Relaxed structures from a DFT study of these cases:
- an O vacancy with added N near the interface of amorphous Al2O3 on amorphous In3GaZn2O8
- an O vacancy near the interface of amorphous Al2O3 on amorphous In3GaZn2O8

They can include metastable forms and reference structures, such as a clean host or a free molecule. Learned potentials proposed many of the starting structures, and made any amorphous part.

A periodic cell (Al52Ga10In30NO157Zn20, net moment 1 μB), relaxed in HSE06:
270
Lattice="11 0 0 0 11 0 0 0 26.1985" pbc="T T T"
O 7.556 9.456 0.234
O 0.342 10.052 0.201
In 8.258 3.51 0.417
O 5.548 7.18 0.616
In 2.604 3.751 0.655
Zn 6.942 0.214 0.779
Zn 3.609 0.329 0.763
O 9.251 5.163 1.034
Ga 5.763 5.301 1.047
O 6.021 3.184 1.13
In 3.478 7.457 1.098
O 1.322 7.701 1.13
In 9.395 9.075 1.077
O 3.895 5.214 1.42
In 0.113 6 1.409
Zn 0.081 2.409 1.61
O 9.212 2.26 1.737
O 3.283 9.664 1.741
O 3.318 2.023 1.908
Zn 1.349 9.696 1.947
O 1.077 3.974 2.256
O 5.877 0.098 2.411
O 9.473 7.48 2.41
O 0.89 0.79 2.565
O 8.88 10.487 2.567
In 5.394 2.095 2.749
Zn 8.492 5.708 2.75
O 6.547 5.655 2.762
O 3.929 7.261 3.15
Zn 4.168 5.131 3.425
Ga 10.356 0.072 3.48
Ga 2.375 1.534 3.475
Zn 8.92 2.687 3.585
O 0.599 6.499 3.602
O 0.273 9.428 3.631
In 4.262 9.424 3.584
O 7.2 1.916 3.94
O 9.49 4.481 4.031
O 4.775 3.45 4.149
Ga 10.22 7.718 4.113
In 7.264 10.673 4.135
O 6.135 8.915 4.213
O 3.535 0.329 4.29
In 0.688 4.443 4.291
Zn 2.346 7.08 4.303
O 10.077 1.419 4.646
In 6.441 6.882 4.595
O 2.724 5.242 4.82
O 1.77 2.575 4.875
O 8.548 7.088 5.002
O 2.933 8.693 5.24
Zn 1.179 9.49 5.403
In 6.313 2.842 5.601
O 8.787 10.116 5.584
O 6.844 4.937 5.707
O 10.832 8.094 5.886
O 6.355 0.509 6.005
Zn 4.321 0.518 6.051
In 9.027 4.938 6.085
In 3.041 3.891 6.281
O 0.227 4.874 6.285
O 5.159 6.909 6.259
In 9.082 0.981 6.47
Zn 1.041 1.621 6.474
O 4.487 2.407 6.609
N 8.235 3.028 6.79
In 8.874 8.369 6.841
O 1.054 10.688 6.873
Zn 0.401 6.591 7.068
In 3.899 8.244 7.116
Zn 5.83 5.433 7.313
O 10.464 2.162 7.434
O 9.378 6.396 7.648
O 4.312 10.278 7.593
O 2.061 2.753 7.768
O 1.789 7.786 7.862
O 7.153 8.709 7.947
In 6.433 10.74 8.013
O 4.117 4.692 8.089
Ga 0.912 9.481 8.229
O 8.363 0.493 8.406
In 3.987 2.506 8.699
O 10.173 9.109 8.785
O 5.948 1.703 8.939
In 7.767 2.791 8.861
O 6.772 4.856 8.954
In 0.326 3.016 9.116
Zn 8.616 5.589 9.246
O 4.372 8.001 9.207
O 9.423 3.857 9.777
Zn 2.239 7.514 9.817
In 6.54 8.111 9.845
O 1.827 9.635 9.832
In 3.965 10.067 9.854
O 3.304 1.025 9.977
In 4.777 5.217 10.049
In 9.243 0.09 10.216
O 10.896 1.26 10.241
O 6.075 10.138 10.17
Ga 10.119 8.054 10.343
O 1.764 3.781 10.396
O 8.473 7.193 10.411
Zn 1.548 0.44 10.649
O 0.495 6.92 10.646
O 4.568 3.263 10.709
Zn 5.924 1.656 10.929
O 7.957 1.696 10.886
O 3.171 6.328 11.051
O 5.968 6.515 11.151
O 9.816 9.517 11.526
Ga 2.939 2.843 11.573
In 9.171 3.006 11.904
In 1.371 5.345 11.858
O 3.708 9.531 12.015
Zn 7.816 6.434 12.166
O 2.076 1.367 12.291
In 4.453 7.479 12.3
O 10.823 3.993 12.461
O 5.347 1.218 12.697
O 7.929 4.574 12.652
O 6.193 8.541 12.754
Zn 5.504 10.33 12.804
O 2.877 4.16 12.851
O 10.013 1.412 13.299
Ga 9.899 8.977 13.312
O 8.67 7.6 13.519
Ga 0.832 1.462 13.6
In 2.447 9.448 13.66
O 0.602 8.4 13.752
O 0.85 5.692 14.012
O 3.382 7.528 14.015
Ga 5.9 2.027 14.222
Al 10.945 4.228 14.185
O 5.662 3.872 14.27
Al 7.492 4.216 14.319
Zn 3.833 4.468 14.392
O 7.706 2.42 14.464
In 7.108 8.527 14.613
O 1.353 10.975 14.559
O 0.937 2.892 14.749
O 6.352 10.48 14.693
O 9.413 9.948 14.833
Al 0.728 7.104 14.961
O 9.445 4.484 15.095
In 9.145 1.091 15.215
O 7.269 5.693 15.39
O 3.05 9.386 15.727
O 5.251 1.579 15.949
O 4.038 5.777 15.918
O 10.187 7.268 15.874
Al 3.622 7.636 15.86
Al 8.959 5.978 15.979
O 5.609 7.685 15.959
O 1.905 6.884 16.222
Al 6.152 0.074 16.315
O 3.01 3.536 16.29
Al 9.753 8.977 16.314
Al 1.817 10.539 16.264
Al 5.752 5.865 16.416
Al 1.222 2.652 16.512
O 8.065 8.487 16.63
O 10.384 2.075 16.688
Al 2.37 5.202 16.706
O 7.834 0.419 16.798
O 2.053 1.153 16.884
O 0.281 9.736 16.934
Al 4.539 2.88 16.967
O 0.647 4.33 17.038
O 5.725 4.195 17.244
Al 9.774 3.604 17.375
O 5.49 9.856 17.404
Al 6.525 8.285 17.5
O 8.889 5.189 17.566
O 8.039 2.912 17.822
O 3.835 7.765 17.867
O 6.609 6.424 17.977
Al 7.259 4.479 18.123
O 2.582 10.277 18.221
Al 7.914 1.258 18.346
Al 4.072 9.418 18.343
O 4.198 2.051 18.463
O 2.533 5.321 18.457
Al 2.537 1.153 18.715
Al 0.825 9.644 18.672
O 1.423 2.595 18.802
Al 2.688 6.982 18.953
Al 1.087 4.394 19.082
O 6.463 0.643 19.161
O 10.2 3.521 19.175
O 1.312 8.027 19.165
O 6.799 8.566 19.253
O 10.141 9.123 19.271
O 9.322 0.918 19.366
O 0.03 5.785 19.449
Al 10.881 1.88 19.535
O 0.774 0.231 19.56
Al 7.195 6.837 19.701
O 7.482 4.776 19.876
Al 9.421 5.072 19.938
Al 10.647 7.469 19.909
Al 5.067 1.582 19.973
O 8.908 6.841 20.03
O 4.51 9.398 20.135
Al 6.359 10.031 20.283
Al 9.47 10.388 20.258
O 3.335 0.919 20.404
O 3.414 6.811 20.549
O 1.822 4.341 20.903
O 5.913 6.428 20.882
O 5.9 2.872 20.975
O 7.956 10.245 21.054
O 0.434 1.928 21.272
Al 6.122 4.672 21.327
Al 4.806 7.806 21.291
O 5.553 0.407 21.377
Al 0.94 0.214 21.462
O 2.065 9.85 21.548
Al 3.777 10.521 21.473
O 9.82 4.664 21.619
Al 2.925 5.527 21.644
O 0.131 7.46 21.622
O 10.395 10.434 21.736
O 6.142 8.834 21.955
Al 1.357 3.124 22.087
O 4.341 4.604 22.216
Al 6.501 1.71 22.306
Al 1.68 8.178 22.386
Al 0.086 5.779 22.509
O 3.601 8.284 22.584
Al 7.532 9.609 22.641
O 8.158 2.322 22.694
O 7.162 4.877 22.836
O 1.858 6.326 22.799
O 2.742 2.441 23.016
Al 8.813 4.14 22.982
O 0.609 4.066 23.328
O 3.963 10.939 23.281
O 1.002 0.435 23.426
Al 10.422 10.009 23.425
O 7.001 0.104 23.547
Al 4.13 3.419 23.517
O 8.947 8.919 23.457
O 5.572 2.405 23.687
O 9.774 5.904 23.742
Al 2.632 0.876 23.873
O 0.717 8.821 23.856
O 4.974 6.446 24.101
Al 6.521 5.772 24.241
Al 4.109 7.913 24.212
Al 8.556 1.546 24.258
Al 5.392 10.811 24.328
Al 9.209 7.397 24.399
O 9.817 0.33 24.557
O 9.334 3.372 24.604
O 7.519 7.131 24.827
O 5.35 9.11 24.807
Al 0.073 3.822 24.964
O 4.006 3.39 25.301
O 2.788 8.047 25.348
Al 0.521 0.585 25.35
O 2.339 0.604 25.545
O 7.462 1.79 25.644
Al 5.683 2.58 25.584
O 6.595 4.636 25.594
Al 0.987 8.404 25.616
O 5.183 0.761 25.818
O 0.436 2.302 25.848
O 10.227 7.773 25.781
Al 6.511 8.217 25.809
O 1.022 4.915 25.97

A periodic cell (Al52Ga10In30NO157Zn20, net moment 1 μB), relaxed in HSE06:
270
Lattice="11 0 0 0 11 0 0 0 26.1985" pbc="T T T"
O 7.548 9.459 0.213
O 0.336 10.054 0.182
In 8.253 3.517 0.391
In 2.588 3.734 0.646
O 5.538 7.174 0.604
Zn 6.96 0.231 0.758
Zn 3.613 0.328 0.752
O 9.248 5.159 1.021
Ga 5.743 5.288 1.03
In 9.396 9.088 1.036
O 6.006 3.184 1.122
In 3.467 7.451 1.081
O 1.315 7.707 1.116
O 3.876 5.204 1.413
In 0.104 6.005 1.38
Zn 0.067 2.387 1.603
O 9.193 2.256 1.714
O 3.271 9.664 1.729
O 3.305 2.015 1.91
Zn 1.334 9.704 1.933
O 1.065 3.946 2.251
O 5.886 0.124 2.378
O 9.461 7.485 2.359
O 8.869 10.504 2.522
O 0.876 0.773 2.576
In 5.373 2.107 2.748
O 6.542 5.642 2.73
Zn 8.486 5.709 2.732
O 3.905 7.248 3.136
Zn 4.11 5.118 3.419
Ga 10.324 0.057 3.487
Ga 2.365 1.517 3.479
Zn 8.888 2.686 3.551
O 0.574 6.478 3.569
O 0.246 9.414 3.608
In 4.215 9.408 3.579
O 7.172 1.927 3.955
O 9.459 4.469 4.021
Ga 10.205 7.71 4.056
In 7.242 10.67 4.077
O 4.741 3.453 4.165
O 6.105 8.928 4.175
O 3.575 0.341 4.275
In 0.654 4.421 4.279
Zn 2.318 7.057 4.29
In 6.391 6.883 4.51
O 10.061 1.436 4.632
O 2.666 5.21 4.813
O 1.745 2.541 4.89
O 8.51 7.068 4.92
O 2.849 8.707 5.195
Zn 1.101 9.486 5.407
O 8.821 10.101 5.462
In 6.297 2.863 5.616
O 6.817 4.954 5.694
O 10.788 8.057 5.847
Zn 4.372 0.475 6.037
O 6.433 0.494 6.038
In 8.987 4.931 6.069
O 4.979 6.89 6.054
In 3.032 3.833 6.254
O 0.184 4.839 6.275
In 9.012 0.953 6.399
Zn 0.971 1.615 6.494
O 4.488 2.35 6.607
In 8.832 8.327 6.718
N 8.196 3.033 6.821
O 0.963 10.677 6.881
Zn 0.361 6.562 7.054
In 3.819 8.221 7.054
Zn 5.72 5.543 7.204
O 10.37 2.147 7.472
O 9.363 6.388 7.622
O 4.318 10.223 7.555
O 2.042 2.71 7.777
O 1.714 7.783 7.842
O 7.128 8.65 7.777
O 4.123 4.629 8.041
In 6.441 10.649 8.026
Ga 0.875 9.481 8.254
O 8.407 0.39 8.388
In 4.024 2.479 8.688
In 8.002 2.491 8.863
O 6.592 5.69 8.901
O 10.158 9.137 8.889
O 6.032 1.71 8.967
In 0.337 3.011 9.125
O 4.304 7.854 9.108
Zn 8.581 5.561 9.214
In 6.529 7.81 9.618
O 9.363 3.843 9.781
Zn 2.196 7.503 9.806
O 1.86 9.622 9.815
In 4.006 9.957 9.834
O 3.426 0.955 9.951
In 4.681 5.324 10.01
O 6.096 9.89 10.06
O 10.963 1.209 10.185
In 9.351 10.967 10.205
O 1.74 3.813 10.408
O 8.477 7.131 10.449
Ga 10.092 8.002 10.395
Zn 1.653 0.455 10.618
O 0.478 6.882 10.647
O 4.56 3.321 10.664
O 8.041 1.59 10.906
Zn 5.932 1.73 10.928
O 3.124 6.364 11.077
O 5.918 6.466 11.301
Ga 2.952 2.914 11.578
O 9.848 9.461 11.588
In 1.339 5.365 11.901
In 9.151 2.956 11.994
O 3.71 9.507 12.005
Zn 7.761 6.438 12.21
O 2.112 1.413 12.263
In 4.466 7.465 12.364
O 10.8 3.98 12.515
O 5.391 1.201 12.663
O 7.938 4.554 12.715
Zn 5.513 10.323 12.753
O 2.879 4.205 12.861
O 6.172 8.567 12.862
O 10.055 1.391 13.327
Ga 9.902 8.929 13.36
Ga 0.88 1.468 13.595
O 8.657 7.569 13.577
In 2.455 9.425 13.662
O 0.609 8.387 13.798
O 0.834 5.69 14.044
O 3.352 7.514 14.04
Al 10.968 4.207 14.244
Ga 5.943 1.884 14.261
O 5.621 3.748 14.286
Al 7.379 4.162 14.326
Zn 3.821 4.399 14.434
O 7.736 2.393 14.461
O 1.395 10.975 14.544
In 7.135 8.61 14.656
O 6.385 10.598 14.714
O 0.988 2.878 14.767
O 9.405 9.929 14.862
Al 0.737 7.096 15.007
In 9.187 1.078 15.246
O 9.549 4.421 15.293
O 7.277 5.614 15.42
O 3.08 9.386 15.732
O 4.055 5.774 15.918
O 10.191 7.263 15.912
Al 3.636 7.634 15.872
O 5.277 1.572 16.011
Al 8.959 5.971 16.012
O 5.632 7.682 15.963
O 3.041 3.535 16.295
O 1.923 6.885 16.256
Al 1.847 10.538 16.257
Al 6.187 0.088 16.381
Al 5.757 5.868 16.439
Al 9.765 8.973 16.352
Al 1.256 2.643 16.544
O 10.426 2.062 16.709
Al 2.398 5.2 16.719
O 8.07 8.491 16.656
O 7.881 0.408 16.831
O 2.098 1.144 16.878
O 0.306 9.74 16.925
Al 4.559 2.883 16.99
O 0.696 4.339 17.034
Al 9.793 3.649 17.277
O 5.726 4.204 17.273
O 5.507 9.845 17.417
Al 6.528 8.274 17.519
O 8.897 5.229 17.628
O 8.055 2.929 17.777
O 3.854 7.761 17.873
O 6.612 6.431 17.988
Al 7.272 4.481 18.13
O 2.598 10.274 18.226
Al 4.083 9.413 18.348
Al 7.935 1.291 18.353
O 4.198 2.061 18.482
O 2.561 5.318 18.468
Al 2.55 1.147 18.717
Al 0.842 9.652 18.664
O 1.442 2.597 18.77
Al 2.693 6.983 18.952
O 6.471 0.662 19.146
O 10.221 3.537 19.123
Al 1.092 4.398 19.061
O 1.323 8.037 19.164
O 10.146 9.134 19.247
O 6.807 8.566 19.266
O 9.329 0.939 19.376
O 0.052 5.801 19.435
O 0.784 0.242 19.537
Al 10.887 1.897 19.498
Al 7.206 6.837 19.712
O 7.482 4.776 19.881
Al 9.436 5.077 19.888
Al 10.653 7.479 19.898
Al 5.07 1.587 19.977
O 8.92 6.847 20.024
O 4.518 9.402 20.135
Al 9.474 10.397 20.245
Al 6.365 10.037 20.28
O 3.335 0.919 20.412
O 3.42 6.82 20.548
O 1.824 4.344 20.891
O 5.92 6.433 20.887
O 5.902 2.875 20.974
O 7.963 10.252 21.047
O 0.44 1.937 21.243
Al 6.127 4.674 21.32
Al 4.813 7.81 21.29
Al 0.948 0.226 21.438
O 5.563 0.41 21.369
O 2.064 9.853 21.534
Al 3.777 10.516 21.47
O 9.827 4.666 21.582
Al 2.927 5.528 21.631
O 0.13 7.471 21.612
O 10.405 10.438 21.716
O 6.146 8.841 21.959
Al 1.356 3.128 22.072
O 4.342 4.608 22.208
Al 6.504 1.717 22.3
Al 1.681 8.183 22.371
Al 0.085 5.782 22.479
O 3.603 8.296 22.576
Al 7.538 9.617 22.634
O 8.162 2.325 22.679
O 7.168 4.877 22.827
O 1.856 6.329 22.782
O 2.74 2.448 23.007
Al 8.825 4.151 22.957
O 0.603 4.066 23.313
O 3.965 10.944 23.272
O 1.003 0.446 23.411
O 8.953 8.922 23.443
Al 10.428 10.014 23.405
O 7.004 0.109 23.542
Al 4.128 3.424 23.507
O 5.571 2.411 23.679
O 9.766 5.902 23.71
O 0.724 8.832 23.841
Al 2.634 0.883 23.862
O 4.976 6.451 24.089
Al 8.556 1.551 24.241
Al 6.521 5.772 24.227
Al 4.108 7.915 24.201
Al 5.394 10.811 24.319
Al 9.208 7.395 24.376
O 9.818 0.333 24.54
O 9.335 3.375 24.589
O 7.519 7.13 24.818
O 5.344 9.111 24.802
Al 0.072 3.819 24.949
Al 0.522 0.588 25.329
O 3.998 3.39 25.293
O 2.784 8.041 25.335
O 2.338 0.604 25.534
O 7.46 1.796 25.628
Al 5.676 2.581 25.573
O 6.583 4.632 25.579
Al 0.987 8.405 25.597
O 5.18 0.765 25.804
O 0.436 2.301 25.84
O 10.232 7.766 25.753
Al 6.505 8.213 25.799
O 1.017 4.912 25.959

A periodic cell (Al52Ga10In30NO157Zn20, charge -1), relaxed in HSE06:
270
Lattice="11 0 0 0 11 0 0 0 26.1985" pbc="T T T"
O 7.539 9.476 0.213
O 0.334 10.066 0.172
In 8.224 3.533 0.396
O 5.509 7.183 0.573
In 2.572 3.73 0.663
Zn 6.975 0.248 0.806
Zn 3.625 0.341 0.774
O 9.253 5.156 1.004
Ga 5.724 5.299 1.021
In 9.385 9.094 1.045
O 5.988 3.19 1.122
In 3.445 7.459 1.074
O 1.301 7.715 1.11
O 3.86 5.208 1.406
In 0.101 6.007 1.409
Zn 0.025 2.39 1.624
O 9.149 2.263 1.712
O 3.255 9.667 1.72
O 3.29 2.03 1.927
Zn 1.318 9.737 1.933
O 1.035 3.944 2.267
O 9.482 7.471 2.327
O 5.85 0.162 2.381
O 8.837 10.513 2.521
O 0.847 0.767 2.566
O 6.542 5.664 2.687
Zn 8.48 5.715 2.718
In 5.355 2.145 2.782
O 3.873 7.244 3.121
Zn 4.097 5.168 3.425
Ga 10.276 0.067 3.518
Ga 2.325 1.513 3.48
Zn 8.831 2.713 3.549
O 0.546 6.475 3.587
O 0.212 9.423 3.599
In 4.205 9.409 3.572
O 7.128 1.943 3.982
O 9.421 4.497 4.029
Ga 10.183 7.726 4.059
O 6.11 8.925 4.082
In 7.215 10.693 4.127
O 4.733 3.516 4.195
O 3.51 0.317 4.268
In 0.617 4.402 4.308
Zn 2.288 7.061 4.288
In 6.414 6.912 4.499
O 10.068 1.514 4.579
O 2.624 5.221 4.816
O 1.752 2.538 4.904
O 8.507 7.238 4.883
O 2.85 8.696 5.178
Zn 1.108 9.492 5.368
O 8.864 10.214 5.486
O 6.835 5.096 5.616
In 6.285 2.924 5.665
O 10.802 8.079 5.863
Zn 4.327 0.444 6.026
O 6.315 0.364 5.997
O 4.969 6.935 6.042
In 8.933 4.829 6.123
In 3.08 3.842 6.222
O 0.119 4.8 6.297
In 9.08 1.097 6.412
Zn 1.118 1.568 6.561
O 4.47 2.314 6.589
In 8.832 8.385 6.714
N 8.054 2.962 6.791
O 1.145 10.626 6.873
Zn 0.309 6.544 7.038
In 3.781 8.206 7.056
Zn 5.764 5.596 7.171
O 10.554 1.921 7.588
O 9.319 6.398 7.589
O 4.292 10.204 7.589
O 2.098 2.793 7.787
O 7.141 8.689 7.829
O 1.703 7.734 7.853
O 4.191 4.634 8.003
In 6.429 10.672 8.011
Ga 0.871 9.442 8.219
O 8.384 0.386 8.401
In 4.031 2.478 8.674
In 7.967 2.502 8.824
O 6.596 5.721 8.894
O 10.15 9.133 8.862
O 5.997 1.669 8.981
In 0.348 2.998 9.127
O 4.298 7.841 9.109
Zn 8.584 5.575 9.205
In 6.518 7.811 9.632
O 9.362 3.851 9.742
Zn 2.174 7.499 9.819
O 1.8 9.62 9.811
In 3.929 9.967 9.766
O 3.351 0.969 9.928
In 4.677 5.341 9.973
O 6.026 9.882 10.163
In 9.359 10.995 10.178
O 10.914 1.288 10.375
O 1.731 3.813 10.418
Ga 10.08 8.016 10.385
O 8.47 7.133 10.461
Zn 1.606 0.456 10.639
O 4.561 3.335 10.654
O 0.46 6.89 10.664
O 8.022 1.629 10.894
Zn 5.956 1.839 10.949
O 3.115 6.348 11.065
O 5.911 6.455 11.312
Ga 2.948 2.907 11.564
O 9.83 9.473 11.576
In 1.34 5.365 11.901
O 3.666 9.453 11.931
In 9.191 2.941 11.965
Zn 7.762 6.415 12.225
Zn 5.605 10.26 12.243
O 2.145 1.4 12.284
In 4.448 7.444 12.361
O 10.793 4.005 12.526
O 5.452 1.102 12.614
O 7.918 4.519 12.712
O 2.877 4.197 12.854
O 6.141 8.58 12.873
Ga 9.911 8.923 13.348
O 10.076 1.41 13.359
Ga 0.9 1.467 13.603
O 8.633 7.589 13.579
In 2.497 9.449 13.652
O 0.624 8.401 13.796
O 0.854 5.694 14.045
O 3.346 7.526 14.039
Ga 5.994 1.663 14.275
O 5.57 3.579 14.255
Al 7.274 4.081 14.279
Al 10.996 4.206 14.251
Zn 3.811 4.29 14.442
O 7.741 2.359 14.484
In 7.121 8.703 14.635
O 1.421 10.976 14.552
O 1.025 2.882 14.773
O 6.486 10.703 14.788
O 9.421 9.931 14.851
Al 0.754 7.104 15.002
In 9.203 1.077 15.266
O 9.624 4.411 15.347
O 7.266 5.535 15.394
O 3.095 9.382 15.743
O 4.066 5.76 15.893
O 10.191 7.256 15.893
Al 3.647 7.628 15.861
O 5.646 7.676 15.946
Al 8.954 5.952 15.978
O 5.312 1.548 16.081
O 3.061 3.522 16.308
O 1.936 6.882 16.259
Al 9.769 8.967 16.335
Al 1.86 10.532 16.261
Al 5.764 5.859 16.421
Al 6.255 0.105 16.48
Al 1.274 2.64 16.552
O 8.07 8.498 16.635
O 10.454 2.066 16.727
Al 2.424 5.199 16.719
O 7.963 0.388 16.903
O 2.105 1.137 16.893
O 0.312 9.733 16.926
Al 4.582 2.87 17.002
O 0.733 4.339 17.053
Al 9.816 3.67 17.251
O 5.73 4.206 17.28
O 5.525 9.826 17.428
Al 6.54 8.26 17.507
O 8.901 5.245 17.618
O 8.072 2.938 17.777
O 3.866 7.751 17.873
O 6.622 6.429 17.973
Al 7.285 4.488 18.117
O 2.607 10.27 18.237
Al 4.09 9.404 18.341
Al 7.966 1.316 18.389
O 4.196 2.074 18.505
O 2.584 5.319 18.472
Al 2.556 1.147 18.73
Al 0.848 9.656 18.667
O 1.459 2.601 18.79
Al 2.699 6.984 18.951
O 6.475 0.671 19.13
O 10.235 3.55 19.115
Al 1.104 4.404 19.051
O 1.33 8.04 19.163
O 6.819 8.557 19.261
O 10.156 9.144 19.262
O 9.341 0.967 19.425
O 0.065 5.81 19.431
O 0.791 0.249 19.54
Al 10.902 1.913 19.504
Al 7.214 6.831 19.705
O 7.488 4.78 19.874
Al 9.448 5.081 19.879
Al 10.66 7.484 19.897
Al 5.074 1.587 19.985
O 8.928 6.848 20.021
O 4.525 9.398 20.132
Al 6.371 10.028 20.271
Al 9.485 10.407 20.257
O 3.337 0.914 20.427
O 3.421 6.826 20.553
O 1.819 4.357 20.901
O 5.922 6.43 20.877
O 5.912 2.873 20.979
O 7.966 10.253 21.042
O 0.447 1.946 21.252
Al 6.131 4.673 21.316
Al 4.819 7.809 21.289
Al 0.955 0.236 21.445
O 5.572 0.405 21.362
O 2.06 9.855 21.534
Al 3.779 10.505 21.477
O 9.833 4.67 21.579
Al 2.93 5.534 21.635
O 0.134 7.474 21.611
O 10.41 10.452 21.728
O 6.154 8.836 21.951
Al 1.354 3.141 22.083
O 4.344 4.606 22.203
Al 6.508 1.712 22.31
Al 1.68 8.192 22.373
Al 0.088 5.789 22.48
O 3.608 8.318 22.57
Al 7.535 9.627 22.631
O 8.163 2.334 22.683
O 7.169 4.887 22.823
O 1.862 6.34 22.788
O 2.738 2.459 23.012
Al 8.827 4.165 22.956
O 0.6 4.079 23.326
O 3.966 10.956 23.274
O 1.011 0.454 23.421
O 8.949 8.937 23.441
Al 10.427 10.028 23.415
O 6.994 0.116 23.533
Al 4.128 3.431 23.512
O 5.567 2.415 23.68
O 9.758 5.916 23.702
O 0.721 8.84 23.838
Al 2.641 0.897 23.873
O 4.971 6.46 24.051
Al 6.514 5.784 24.221
Al 4.104 7.924 24.197
Al 8.569 1.581 24.253
Al 5.392 10.82 24.326
Al 9.199 7.408 24.373
O 9.819 0.353 24.541
O 9.331 3.39 24.589
O 7.51 7.143 24.814
O 5.341 9.119 24.793
Al 0.066 3.834 24.967
Al 0.526 0.603 25.339
O 3.988 3.393 25.295
O 2.774 8.047 25.323
O 2.343 0.63 25.547
O 7.452 1.806 25.625
Al 5.663 2.577 25.58
O 6.567 4.645 25.572
Al 0.976 8.414 25.597
O 10.219 7.791 25.742
O 5.173 0.771 25.805
Al 6.498 8.229 25.801
O 0.423 2.313 25.855
O 1.017 4.922 25.973
